Relaxed point defects in MgHf2O5 (Cmcm)

Each is one defect in a periodic cell, named by the atoms that it adds and removes. Nearby atoms may have rearranged, and its site needn't be the most stable one. Unless it was free, the lattice is the bulk crystal's, which may come from another functional.

Mg in place of one O atom (Hf20Mg11O49, charge -4), loosely relaxed in r2SCAN:
80
Lattice="0 -10.2975 0 0 0 10.4069 -9.8813 -5.1487 0" pbc="T T T"
O -7.933 -7.256 0.621
O -0.029 -7.09 0.567
O -1.924 -2.104 0.645
O -5.853 -12.156 0.659
Hf -7.914 -11.751 0.666
Hf -3.837 -11.671 0.667
O -4.04 -7.112 0.735
Hf -2.022 -6.598 0.674
Hf -9.857 -6.438 0.95
Hf -6.082 -6.49 1.025
O -7.99 -9.862 1.114
O -3.98 -9.759 1.135
O -2.015 -4.699 1.152
O -6.152 -4.393 1.208
Mg -0.876 -9.278 2.396
Mg -5.772 -13.276 2.594
O -7.747 -12.615 2.593
Mg -7.967 -8.533 2.552
Mg -4.048 -8.398 2.576
O -6.003 -7.948 2.594
O -2.035 -7.581 2.593
Mg -7.954 -4.485 2.566
Mg -1.939 -3.288 2.556
O 0 -2.729 2.606
O -3.885 -2.309 2.59
O -9.543 -14.675 4.025
O -7.968 -9.835 4.03
O -3.873 -9.778 4.005
O -2.037 -4.663 4.002
O -6.281 -4.42 3.983
Hf -9.864 -6.459 4.147
Hf -6.039 -6.498 4.172
O -4.02 -7.105 4.432
O -5.869 -12.18 4.514
Hf -7.927 -11.719 4.513
Hf -3.874 -11.681 4.508
O -7.951 -7.157 4.527
Hf -1.999 -6.572 4.474
O -1.927 -2.009 4.525
O -0.022 -6.972 4.695
O -5.95 -8.344 5.85
O -2.001 -8.315 5.824
O -3.955 -3.155 5.823
Hf -7.919 -8.854 5.889
Hf -0.004 -8.858 5.934
Hf -4.021 -8.828 5.862
Hf -5.928 -3.73 5.891
Hf -1.952 -3.733 5.888
O -7.893 -13.405 5.986
O -0.016 -3.262 5.987
O -5.889 -5.635 6.276
O -0.083 -0.493 6.265
O -7.827 -10.779 6.383
O -3.941 -10.76 6.366
O -2.068 -5.66 6.361
O -5.889 -13.067 7.787
Mg -7.889 -12.21 7.791
Mg -3.959 -12.179 7.795
O -7.882 -7.878 7.759
O -3.957 -7.916 7.754
O -0.04 -7.937 7.803
Mg -2 -7.065 7.798
Mg -5.942 -6.996 7.804
O -2.072 -2.796 7.77
Mg -0.001 -1.884 7.775
O -7.855 -10.823 9.194
O -3.871 -10.765 9.205
O -2.062 -5.667 9.21
O -5.905 -5.644 9.32
O -0.001 -0.522 9.311
O -0.012 -3.299 9.481
O -7.895 -13.441 9.65
Hf -7.921 -8.885 9.649
O -5.951 -8.38 9.584
Hf -4.022 -8.837 9.692
O -2.028 -8.275 9.671
Hf -5.917 -3.737 9.701
Hf -1.949 -3.739 9.67
O -3.948 -3.14 9.721
Hf -0.016 -8.917 9.769

Mg in place of one O atom (Hf20Mg11O49, charge +3, atomic moments summing to 0.4 μB), loosely relaxed in r2SCAN:
80
Lattice="0 -10.2975 0 0 0 10.4069 -9.8813 -5.1487 0" pbc="T T T"
O -1.995 -2.005 0.646
Hf -0.021 -1.587 0.635
O -5.942 -12.323 0.725
Hf -7.918 -11.76 0.679
Hf -3.955 -11.694 0.67
O -0.032 -7.305 0.729
O -7.922 -7.219 0.69
O -3.98 -7.129 0.66
Hf -5.957 -6.611 0.672
Hf -2.026 -6.568 0.674
O -3.947 -9.787 1.147
O -1.989 -4.657 1.141
O -7.956 -9.86 1.153
O -6.295 -4.682 1.254
O -7.932 -12.839 2.591
Mg -7.897 -8.446 2.572
Mg -3.974 -8.389 2.58
O -5.946 -7.465 2.588
O -2.037 -7.46 2.592
Mg -2.013 -3.253 2.572
Mg -5.755 -3.117 2.581
O -3.915 -2.332 2.576
O -0.025 -2.319 2.57
Mg -0.16 -8.151 2.659
Mg -7.837 -4.632 2.715
O -9.582 -14.947 3.847
O -6.238 -4.66 3.947
O -7.91 -9.806 4.005
O -3.959 -9.772 4.009
O -2.023 -4.612 4.013
O -5.93 -12.307 4.433
O -0.022 -7.127 4.448
Hf -7.897 -11.697 4.496
Hf -3.949 -11.677 4.485
O -7.924 -7.143 4.455
O -3.974 -7.116 4.505
Hf -5.937 -6.603 4.513
Hf -2.028 -6.512 4.497
O -1.987 -1.959 4.499
Hf -0.021 -1.449 4.483
Hf -0.006 -8.842 5.845
O -1.979 -8.302 5.84
O -7.92 -13.413 5.887
Hf -7.926 -8.88 5.894
Hf -3.967 -8.883 5.893
O -5.955 -8.287 5.872
Hf -5.948 -3.718 5.899
Hf -2.003 -3.714 5.894
O -3.985 -3.153 5.853
O -0.015 -3.123 5.855
O -7.904 -10.798 6.348
O -5.889 -5.627 6.34
O -0.056 -0.452 6.31
O -3.988 -10.795 6.357
O -1.994 -5.629 6.362
O -0.018 -7.96 7.74
O -5.959 -13.145 7.794
Mg -7.876 -12.194 7.758
Mg -3.972 -12.196 7.775
O -7.934 -7.96 7.792
O -3.968 -7.954 7.78
Mg -5.923 -7.034 7.785
Mg -2.059 -7.03 7.758
O -2.002 -2.793 7.792
Mg -0.035 -1.865 7.778
O -7.924 -10.854 9.221
O -3.994 -10.817 9.206
O -1.975 -5.676 9.206
O -5.894 -5.648 9.25
O -0.032 -0.447 9.34
Hf -0.03 -8.799 9.55
O -7.938 -13.453 9.677
Hf -7.905 -8.935 9.657
Hf -3.976 -8.901 9.665
O -5.954 -8.322 9.701
O -1.997 -8.317 9.691
Hf -2.033 -3.764 9.656
Hf -5.968 -3.74 9.683
O -3.997 -3.196 9.731
O -0.018 -3.161 9.694

Mg in place of one O atom (Hf20Mg11O49, charge +1, atomic moments summing to 0.5 μB), loosely relaxed in r2SCAN:
80
Lattice="0 -10.2975 0 0 0 10.4069 -9.8813 -5.1487 0" pbc="T T T"
O -7.9 -7.296 0.647
O -3.999 -7.114 0.645
O -5.918 -12.291 0.712
Hf -7.919 -11.751 0.683
Hf -3.918 -11.676 0.669
O -0.04 -7.205 0.734
Hf -5.988 -6.594 0.665
Hf -2.03 -6.542 0.659
O -1.966 -1.988 0.675
Hf -9.842 -6.53 0.75
O -3.994 -9.765 1.14
O -7.937 -9.863 1.159
O -6.123 -4.639 1.227
O -2.014 -4.641 1.153
Mg -7.899 -4.662 2.548
O -7.897 -12.824 2.581
Mg -7.934 -8.441 2.557
Mg -3.991 -8.379 2.571
Mg -0.252 -8.341 2.558
O -5.947 -7.477 2.584
O -2.077 -7.455 2.581
Mg -1.985 -3.238 2.568
Mg -5.763 -3.11 2.578
O -0.044 -2.389 2.608
O -3.912 -2.315 2.586
O -9.634 -14.944 3.946
O -6.256 -4.661 3.93
O -7.921 -9.832 3.994
O -3.959 -9.774 4.005
O -2.028 -4.621 4.014
O -5.934 -12.308 4.447
O -0.038 -7.157 4.432
Hf -7.932 -11.734 4.469
Hf -3.948 -11.681 4.49
O -7.925 -7.182 4.495
O -3.986 -7.109 4.512
Hf -5.962 -6.595 4.492
Hf -2.017 -6.53 4.485
O -1.987 -1.956 4.524
Hf -0.007 -1.444 4.479
O -1.988 -8.313 5.832
O -3.988 -3.165 5.843
O -7.93 -13.43 5.889
Hf -7.931 -8.907 5.89
Hf -3.972 -8.875 5.892
Hf -0.019 -8.873 5.892
O -5.955 -8.305 5.861
Hf -5.962 -3.718 5.889
Hf -1.998 -3.725 5.901
O -0.017 -3.158 5.862
O -7.931 -10.828 6.342
O -5.901 -5.632 6.331
O -0.065 -0.49 6.34
O -3.996 -10.793 6.363
O -1.974 -5.645 6.363
O -5.953 -13.136 7.779
Mg -7.933 -12.222 7.78
Mg -3.966 -12.198 7.788
O -7.919 -7.973 7.768
O -0.024 -7.993 7.779
O -3.966 -7.938 7.765
Mg -5.937 -7.041 7.786
Mg -1.996 -7.042 7.795
O -2.011 -2.788 7.781
Mg -0.015 -1.879 7.816
O -7.931 -10.85 9.221
O -3.954 -10.791 9.201
O -5.931 -5.633 9.234
O -1.97 -5.628 9.207
O -9.817 -5.632 9.291
O -7.922 -13.449 9.694
Hf -7.935 -8.915 9.659
Hf -3.973 -8.872 9.664
Hf -0.025 -8.873 9.708
O -5.949 -8.307 9.656
O -2.003 -8.271 9.669
Hf -5.946 -3.72 9.69
Hf -1.976 -3.707 9.687
O -3.975 -3.148 9.709
O -0.01 -3.141 9.666

Mg in place of one O atom (Hf20Mg11O49, charge -1, atomic moments summing to 0.6 μB), loosely relaxed in r2SCAN:
80
Lattice="0 -10.2975 0 0 0 10.4069 -9.8813 -5.1487 0" pbc="T T T"
O -7.915 -7.277 0.641
O -0.006 -7.117 0.6
O -5.862 -12.251 0.657
Hf -7.899 -11.743 0.684
Hf -3.86 -11.667 0.677
O -4.018 -7.095 0.656
Hf -1.992 -6.578 0.671
Hf -6.025 -6.532 0.681
O -1.959 -2.099 0.656
Hf -9.866 -6.492 0.885
O -7.88 -9.852 1.149
O -4.008 -9.738 1.162
O -2.013 -4.69 1.151
O -5.938 -4.588 1.187
Mg -1.211 -9.359 2.406
Mg -7.928 -8.449 2.549
Mg -8.288 -4.384 2.516
O -7.738 -12.715 2.592
Mg -4.094 -8.321 2.581
O -2.117 -7.56 2.589
O -5.964 -7.472 2.588
Mg -1.957 -3.287 2.554
Mg -5.754 -3.13 2.583
O -0.002 -2.665 2.606
O -3.907 -2.311 2.591
O -9.796 -14.778 3.991
O -7.854 -9.814 4.001
O -3.878 -9.757 3.99
O -2.04 -4.657 4.002
O -6.155 -4.608 3.962
Hf -9.877 -6.538 4.294
O -5.886 -12.267 4.512
Hf -7.916 -11.713 4.48
Hf -3.909 -11.678 4.492
O -7.919 -7.147 4.518
O -3.995 -7.102 4.508
Hf -1.969 -6.559 4.48
Hf -5.978 -6.54 4.481
O -1.962 -1.982 4.514
O -0.002 -7.011 4.657
O -0.003 -3.183 5.832
O -7.897 -13.436 5.902
Hf -7.929 -8.88 5.884
Hf -0.002 -8.856 5.925
Hf -3.975 -8.845 5.89
O -5.945 -8.281 5.858
O -1.99 -8.307 5.864
Hf -5.921 -3.69 5.894
Hf -1.959 -3.728 5.883
O -3.946 -3.144 5.852
O -5.894 -5.613 6.343
O -0.012 -0.501 6.285
O -7.86 -10.797 6.363
O -3.967 -10.767 6.36
O -2.016 -5.648 6.361
O -5.914 -13.09 7.774
Mg -7.902 -12.205 7.789
Mg -3.923 -12.18 7.795
O -0.011 -7.983 7.823
O -7.903 -7.94 7.762
O -3.969 -7.93 7.768
Mg -1.989 -7.05 7.794
Mg -5.955 -7.027 7.79
O -1.984 -2.79 7.765
Mg 0.001 -1.861 7.806
O -7.871 -10.831 9.213
O -3.905 -10.763 9.214
O -2.011 -5.664 9.21
O -5.964 -5.613 9.222
O -9.859 -5.66 9.343
O -5.95 -8.273 9.649
O 0 -3.222 9.615
O -7.882 -13.453 9.696
Hf -7.933 -8.899 9.665
Hf -3.985 -8.842 9.684
O -2.011 -8.291 9.685
Hf -5.903 -3.693 9.69
Hf -1.949 -3.733 9.674
O -3.936 -3.123 9.663
Hf -0.005 -8.889 9.759

Mg in place of one O atom (Hf20Mg11O49, charge -3, atomic moments summing to 0.6 μB), loosely relaxed in r2SCAN:
80
Lattice="0 -10.2975 0 0 0 10.4069 -9.8813 -5.1487 0" pbc="T T T"
O -9.88 -12.176 0.566
O -7.939 -7.265 0.628
O -1.936 -2.115 0.641
O -5.836 -12.25 0.667
Hf -7.891 -11.756 0.668
Hf -3.826 -11.664 0.689
O -4.037 -7.096 0.668
Hf -1.988 -6.606 0.664
Hf -6.048 -6.527 0.688
Hf -9.875 -6.442 0.967
O -7.855 -9.855 1.144
O -2.026 -4.708 1.15
O -4.016 -9.731 1.161
O -5.932 -4.583 1.179
Mg -1.255 -9.411 2.421
Mg -8.405 -14.645 2.453
O -7.719 -12.699 2.597
Mg -7.943 -8.456 2.555
Mg -4.11 -8.315 2.583
O -2.139 -7.564 2.599
O -5.976 -7.492 2.586
Mg -1.938 -3.304 2.558
Mg -5.755 -3.132 2.582
O 0 -2.759 2.615
O -3.897 -2.34 2.589
O -9.798 -14.633 4
O -7.84 -9.819 4.01
O -3.959 -9.75 3.991
O -2.052 -4.67 4.009
O -6.04 -4.594 3.974
Hf -9.88 -6.457 4.128
O -5.858 -12.257 4.511
Hf -7.905 -11.714 4.491
Hf -3.86 -11.681 4.475
O -4.021 -7.099 4.506
Hf -1.975 -6.566 4.489
Hf -6.022 -6.535 4.468
O -7.946 -7.179 4.554
O -1.932 -2.031 4.551
O -9.88 -12.078 4.691
Hf -9.88 -14.019 5.943
O -7.878 -13.441 5.899
Hf -7.936 -8.882 5.899
Hf -3.991 -8.838 5.88
O -5.95 -8.27 5.867
O -2.002 -8.318 5.854
Hf -5.899 -3.684 5.885
Hf -1.948 -3.738 5.898
O -3.936 -3.132 5.859
O -0.001 -3.299 5.972
O -5.926 -5.609 6.344
O -0.013 -0.505 6.259
O -7.802 -10.808 6.37
O -3.93 -10.762 6.353
O -2.069 -5.668 6.369
O -5.878 -13.084 7.771
Mg -7.92 -12.22 7.797
Mg -3.914 -12.176 7.791
O -7.87 -7.923 7.772
O -3.993 -7.931 7.763
O -0.005 -7.936 7.804
Mg -1.964 -7.071 7.804
Mg -5.958 -7.025 7.787
O -2.017 -2.784 7.775
Mg -0.002 -1.871 7.789
O -7.821 -10.82 9.203
O -3.899 -10.76 9.219
O -2.055 -5.668 9.206
O -5.959 -5.609 9.223
O -9.878 -5.68 9.325
O 0 -3.313 9.534
O -7.85 -13.413 9.644
O -2.034 -8.262 9.638
Hf -7.934 -8.897 9.666
Hf -3.987 -8.833 9.682
O -5.949 -8.26 9.657
Hf -5.896 -3.681 9.686
Hf -1.947 -3.746 9.675
O -3.931 -3.115 9.675
Hf 0 -8.941 9.831

Mg in place of one O atom (Hf20Mg11O49, charge -5, atomic moments summing to 0.5 μB), loosely relaxed in r2SCAN:
80
Lattice="0 -10.2975 0 0 0 10.4069 -9.8813 -5.1487 0" pbc="T T T"
O -7.927 -7.258 0.621
O -0.026 -7.053 0.556
O -5.838 -12.155 0.659
Hf -7.912 -11.765 0.654
Hf -3.823 -11.665 0.669
O -4.048 -7.131 0.709
Hf -2.022 -6.624 0.661
O -1.92 -2.121 0.653
Hf -9.855 -6.425 0.966
O -7.977 -9.868 1.114
O -4 -9.755 1.133
Hf -6.07 -6.469 1.062
O -2.011 -4.716 1.15
O -6.191 -4.382 1.205
Mg -0.911 -9.292 2.384
Mg -7.985 -4.48 2.545
Mg -5.774 -13.281 2.595
O -7.738 -12.592 2.6
Mg -7.966 -8.531 2.551
Mg -4.057 -8.389 2.578
O -6.014 -7.965 2.598
O -2.055 -7.574 2.599
Mg -1.934 -3.299 2.554
O 0.001 -2.741 2.608
O -3.882 -2.321 2.592
O -9.557 -14.653 4.022
O -7.976 -9.834 4.034
O -3.883 -9.781 4
O -2.028 -4.667 4.006
O -6.302 -4.395 3.985
Hf -9.846 -6.45 4.124
Hf -6.048 -6.482 4.128
O -5.86 -12.167 4.521
Hf -7.928 -11.716 4.516
Hf -3.859 -11.683 4.504
O -4.018 -7.128 4.464
Hf -2.006 -6.578 4.477
O -1.915 -2.021 4.533
O -7.953 -7.177 4.558
O -0.024 -6.961 4.702
O -1.997 -8.323 5.825
O -3.951 -3.161 5.818
Hf -7.918 -8.853 5.901
Hf -0.003 -8.859 5.942
Hf -4.022 -8.824 5.862
O -5.951 -8.362 5.873
Hf -5.927 -3.726 5.887
Hf -1.949 -3.737 5.892
O -7.89 -13.402 5.992
O -0.017 -3.284 6.022
O -5.886 -5.63 6.27
O -0.075 -0.497 6.262
O -7.817 -10.783 6.389
O -3.922 -10.765 6.364
O -2.077 -5.664 6.365
O -3.964 -7.911 7.743
O -5.871 -13.062 7.781
Mg -7.9 -12.215 7.797
Mg -3.954 -12.181 7.794
O -7.883 -7.865 7.764
O -0.039 -7.93 7.799
Mg -1.99 -7.075 7.801
Mg -5.943 -6.989 7.801
O -2.077 -2.798 7.774
Mg -0.001 -1.885 7.78
O -7.846 -10.811 9.191
O -3.861 -10.771 9.206
O -2.069 -5.663 9.203
O -5.893 -5.634 9.319
O -0.004 -0.532 9.308
O -0.012 -3.305 9.478
O -7.877 -13.409 9.608
O -5.949 -8.388 9.557
O -2.045 -8.25 9.623
Hf -7.917 -8.877 9.659
Hf -4.018 -8.833 9.684
Hf -5.921 -3.727 9.697
Hf -1.948 -3.745 9.679
O -3.945 -3.143 9.725
Hf -0.018 -8.939 9.813

Mg in place of one Hf atom (Hf19Mg11O50, charge -1, atomic moments summing to 0.9 μB), loosely relaxed in r2SCAN:
80
Lattice="0 -10.2975 0 0 0 10.4069 -9.8813 -5.1487 0" pbc="T T T"
O -9.88 -12.284 0.7
O -5.916 -12.286 0.683
Hf -7.893 -11.717 0.709
Hf -3.944 -11.71 0.706
O -7.908 -7.138 0.682
O -3.963 -7.137 0.683
Hf -9.879 -6.555 0.703
Hf -5.933 -6.56 0.706
Hf -1.983 -6.569 0.708
O -1.971 -1.99 0.682
O -7.903 -9.795 1.171
O -3.967 -9.797 1.182
O 0 -9.8 1.22
O -5.912 -4.648 1.182
O -1.977 -4.647 1.171
Mg -9.88 -13.474 2.624
O -7.876 -12.639 2.593
Mg -7.896 -8.41 2.61
Mg -3.956 -8.389 2.61
O -5.933 -7.492 2.593
O -2.003 -7.491 2.593
Mg -1.983 -3.262 2.611
Mg -5.923 -3.24 2.61
O 0.001 -2.359 2.579
O -3.946 -2.344 2.594
O 0.001 -9.873 3.936
O -7.901 -9.814 4.037
O -3.954 -9.803 4.026
O -5.926 -4.653 4.026
O -1.979 -4.665 4.038
O -9.88 -12.28 4.421
O -5.918 -12.297 4.495
Hf -7.926 -11.751 4.529
Hf -3.955 -11.715 4.505
O -7.894 -7.178 4.485
O -3.96 -7.149 4.493
Hf -9.88 -6.627 4.511
Hf -5.922 -6.565 4.504
Hf -1.951 -6.603 4.529
O -1.984 -2.029 4.487
O -7.891 -13.404 5.909
Hf -7.885 -8.894 5.9
Hf -3.901 -8.877 5.911
O -5.917 -8.303 5.909
O -1.989 -8.255 5.911
Hf -5.98 -3.728 5.911
Hf -1.996 -3.746 5.901
O -3.964 -3.155 5.909
O 0.001 -3.155 5.919
Mg 0 -8.763 5.994
O 0 -0.433 6.234
O -7.906 -10.787 6.395
O -3.922 -10.803 6.378
O -5.958 -5.654 6.378
O -1.973 -5.638 6.396
O -5.918 -13.114 7.821
Mg -7.954 -12.228 7.776
Mg -3.952 -12.21 7.796
O -3.963 -7.966 7.822
O -7.91 -7.946 7.802
Mg -5.928 -7.061 7.796
Mg -1.927 -7.08 7.777
O -1.971 -2.797 7.803
Mg 0.001 -1.873 7.755
O 0.001 -7.893 7.893
O -7.897 -10.808 9.227
O -3.948 -10.804 9.228
O -5.931 -5.655 9.228
O -1.983 -5.66 9.227
O -9.88 -5.639 9.213
Hf -7.911 -8.892 9.69
Hf -3.958 -8.887 9.698
Hf 0 -8.856 9.67
O -5.938 -8.311 9.721
Hf -5.924 -3.737 9.698
Hf -1.971 -3.744 9.69
O -3.943 -3.164 9.72
O 0 -3.156 9.713
O -7.892 -13.469 9.757
O -1.988 -8.321 9.757

Hf in place of one O atom (Hf21Mg10O49, charge +2), loosely relaxed in r2SCAN:
80
Lattice="0 -10.2975 0 0 0 10.4069 -9.8813 -5.1487 0" pbc="T T T"
O -5.951 -12.27 0.607
O -7.859 -7.129 0.643
O -9.873 -12.336 0.724
Hf -3.982 -11.76 0.721
Hf -7.882 -11.686 0.658
O -3.951 -7.167 0.711
Hf -1.978 -6.602 0.69
Hf -5.934 -6.531 0.666
Hf -9.839 -6.642 0.872
O -7.775 -9.795 1.133
O -2.002 -4.674 1.146
O -5.984 -4.628 1.139
O -1.994 -1.793 1.062
O -3.671 -9.795 1.253
Mg -9.724 -13.354 2.594
O -7.858 -12.587 2.593
Hf -1.911 -10.166 2.551
Mg -7.781 -8.464 2.584
Mg -4.072 -8.239 2.595
O -9.669 -7.794 2.591
O -1.986 -7.7 2.588
O -5.929 -7.462 2.59
Mg -5.993 -3.275 2.584
Mg -2.03 -3.305 2.592
O -4.132 -2.446 2.587
O -3.699 -9.78 3.931
O -0.339 -9.705 3.945
O -7.757 -9.775 4.046
O -2.02 -4.665 4.036
O -6.008 -4.619 4.032
O -1.982 -1.763 4.08
Hf -9.844 -6.581 4.312
Hf -3.982 -11.738 4.445
O -9.872 -12.273 4.462
Hf -7.885 -11.666 4.525
O -3.952 -7.155 4.467
O -7.868 -7.09 4.534
Hf -1.973 -6.588 4.501
Hf -5.932 -6.521 4.51
O -5.948 -12.255 4.57
O -0.056 -3.126 5.716
O -3.892 -3.128 5.787
O -7.915 -13.455 5.904
Hf -3.953 -8.874 5.905
Hf -0.005 -8.891 5.907
Hf -7.933 -8.84 5.895
O -5.922 -8.296 5.917
O -1.979 -8.27 5.893
Hf -1.958 -3.798 5.916
Hf -5.915 -3.711 5.905
O -3.958 -10.79 6.319
O -9.862 -5.657 6.288
O -8.004 -10.762 6.383
O -1.953 -5.678 6.383
O -5.838 -5.626 6.379
O -5.869 -13.081 7.789
Mg -7.922 -12.184 7.787
Mg -3.938 -12.148 7.79
O -3.911 -8.005 7.797
O -0.036 -8.02 7.798
O -7.981 -7.926 7.794
Mg -1.971 -7.103 7.787
Mg -5.924 -7.045 7.786
O -1.962 -2.833 7.793
Mg -0.007 -1.803 7.826
O -8 -10.783 9.205
O -1.964 -5.697 9.21
O -5.855 -5.641 9.201
O -3.971 -10.796 9.267
O -0.007 -0.499 9.387
O -7.911 -13.46 9.672
Hf -7.925 -8.863 9.681
Hf -3.951 -8.88 9.676
Hf -0.003 -8.876 9.696
O -5.918 -8.315 9.671
O -1.974 -8.286 9.708
Hf -1.965 -3.815 9.667
Hf -5.919 -3.724 9.669
O -0.055 -3.154 9.812
O -3.899 -3.142 9.779

Hf in place of one O atom (Hf21Mg10O49, charge +4), loosely relaxed in r2SCAN:
80
Lattice="0 -10.2975 0 0 0 10.4069 -9.8813 -5.1487 0" pbc="T T T"
Hf -7.861 -11.786 0.624
Hf -2.018 -6.639 0.624
Hf -9.88 -6.514 0.59
O -9.88 -12.263 0.703
O -5.91 -12.268 0.677
Hf -3.953 -11.674 0.694
O -3.969 -7.118 0.679
Hf -5.926 -6.527 0.695
O -7.935 -7.169 0.766
O -1.945 -2.02 0.765
O 0 -9.79 1.146
O -3.955 -9.768 1.164
O -5.925 -4.619 1.163
O -8.305 -9.826 1.253
O -1.575 -4.677 1.253
O -7.929 -12.529 2.592
Mg -3.97 -8.38 2.594
Mg 0.001 -8.424 2.594
Mg -7.722 -8.226 2.593
O -5.888 -7.477 2.593
O -1.951 -7.381 2.593
Hf 0 -4.85 2.594
Mg -5.911 -3.23 2.593
Mg -2.158 -3.077 2.593
O -3.992 -2.327 2.592
O -8.301 -9.826 3.933
O -1.579 -4.677 3.932
O -3.954 -9.77 4.023
O 0 -9.791 4.042
O -5.927 -4.62 4.022
O -7.934 -7.17 4.419
O -1.945 -2.02 4.421
O -5.911 -12.27 4.506
Hf -3.954 -11.676 4.491
O -3.969 -7.121 4.506
O 0.001 -7.111 4.479
Hf -5.925 -6.527 4.491
Hf -7.862 -11.787 4.561
Hf -2.019 -6.639 4.562
Hf -9.88 -6.517 4.594
O -5.961 -8.313 5.825
O -3.92 -3.165 5.826
O -7.897 -13.429 5.888
Hf -3.988 -8.891 5.912
Hf -7.917 -8.843 5.929
Hf 0 -8.848 5.929
O -1.985 -8.282 5.888
Hf -5.894 -3.743 5.911
Hf -1.965 -3.695 5.929
O 0 -3.088 5.963
O -7.817 -10.755 6.337
O -2.063 -5.607 6.337
O -3.935 -10.802 6.365
O -5.947 -5.654 6.365
O -9.88 -5.627 6.394
O -5.892 -13.1 7.796
Mg -7.836 -12.157 7.796
Mg -3.97 -12.174 7.795
O -7.885 -7.973 7.796
O -3.99 -7.952 7.797
O -0.001 -7.913 7.796
Mg -5.912 -7.025 7.796
Mg -2.046 -7.008 7.797
O -1.995 -2.824 7.796
Mg 0.001 -1.907 7.798
O -3.931 -10.802 9.227
O -5.95 -5.653 9.228
O -9.88 -5.623 9.2
O -7.818 -10.754 9.256
O -2.063 -5.605 9.257
O 0 -3.083 9.625
O -7.897 -13.428 9.704
Hf -3.988 -8.891 9.682
Hf -7.919 -8.842 9.665
Hf -0.001 -8.845 9.664
O -1.985 -8.28 9.704
Hf -5.895 -3.741 9.681
Hf -1.963 -3.693 9.664
O -5.962 -8.314 9.77
O -3.919 -3.165 9.767

Hf in place of one O atom (Hf21Mg10O49, charge +6), loosely relaxed in r2SCAN:
80
Lattice="0 -10.2975 0 0 0 10.4069 -9.8813 -5.1487 0" pbc="T T T"
O -9.878 -12.125 0.491
Hf -9.878 -6.396 0.458
Hf -7.829 -11.731 0.557
Hf -2.048 -6.587 0.559
Hf -3.922 -11.696 0.742
Hf -5.956 -6.544 0.742
O -5.916 -12.281 0.825
O -3.963 -7.131 0.827
O -8.027 -7.167 0.866
O -1.85 -2.016 0.866
O -9.875 -14.848 1.097
O -3.944 -9.786 1.183
O -5.944 -4.635 1.184
O -8.412 -9.818 1.258
O -1.469 -4.669 1.259
Mg -9.876 -13.65 2.6
O -8.374 -12.195 2.6
Hf -9.878 -10.626 2.599
Mg -7.691 -8.424 2.599
Mg -4.157 -8.449 2.599
O -5.956 -7.549 2.599
O -1.501 -7.048 2.6
Mg -5.724 -3.298 2.599
Mg -2.189 -3.28 2.601
O -3.924 -2.4 2.599
O -8.413 -9.817 3.941
O -1.468 -4.669 3.942
O -3.94 -9.785 4.014
O -5.94 -4.635 4.016
O -9.876 -14.848 4.101
O -8.027 -7.166 4.333
O -1.85 -2.016 4.331
O -5.916 -12.281 4.374
O -3.963 -7.131 4.372
Hf -3.921 -11.695 4.458
Hf -5.956 -6.544 4.457
Hf -7.827 -11.732 4.642
Hf -2.047 -6.587 4.639
O -9.877 -12.125 4.708
Hf -9.879 -6.395 4.741
O -5.98 -8.307 5.729
O -3.897 -3.161 5.73
O -7.853 -13.385 5.934
Hf -4.011 -8.912 5.902
Hf -7.933 -8.804 5.93
O -2.026 -8.243 5.92
Hf -5.868 -3.76 5.903
Hf -1.945 -3.66 5.926
Hf 0.001 -8.717 5.985
O 0 -3.009 6.037
O -3.93 -10.82 6.339
O -5.947 -5.67 6.339
O -7.715 -10.7 6.358
O -2.159 -5.556 6.358
O -0.001 -0.371 6.472
O -5.813 -13.129 7.803
Mg -7.729 -12.126 7.802
Mg -3.958 -12.145 7.804
O -7.833 -7.953 7.802
O -4.06 -7.982 7.802
O -0.011 -7.785 7.802
Mg -5.916 -6.996 7.803
Mg -2.137 -6.979 7.803
O -2.039 -2.803 7.803
Mg -0.014 -1.867 7.803
O -0.001 -0.37 9.135
O -7.717 -10.7 9.247
O -2.158 -5.555 9.248
O -3.93 -10.82 9.268
O -5.945 -5.67 9.267
Hf 0.001 -8.716 9.621
O 0.001 -3.008 9.569
O -7.853 -13.385 9.672
Hf -4.011 -8.91 9.703
Hf -7.933 -8.804 9.674
O -2.026 -8.244 9.685
Hf -5.869 -3.76 9.703
Hf -1.945 -3.659 9.68
O -5.98 -8.306 9.874
O -3.898 -3.161 9.877
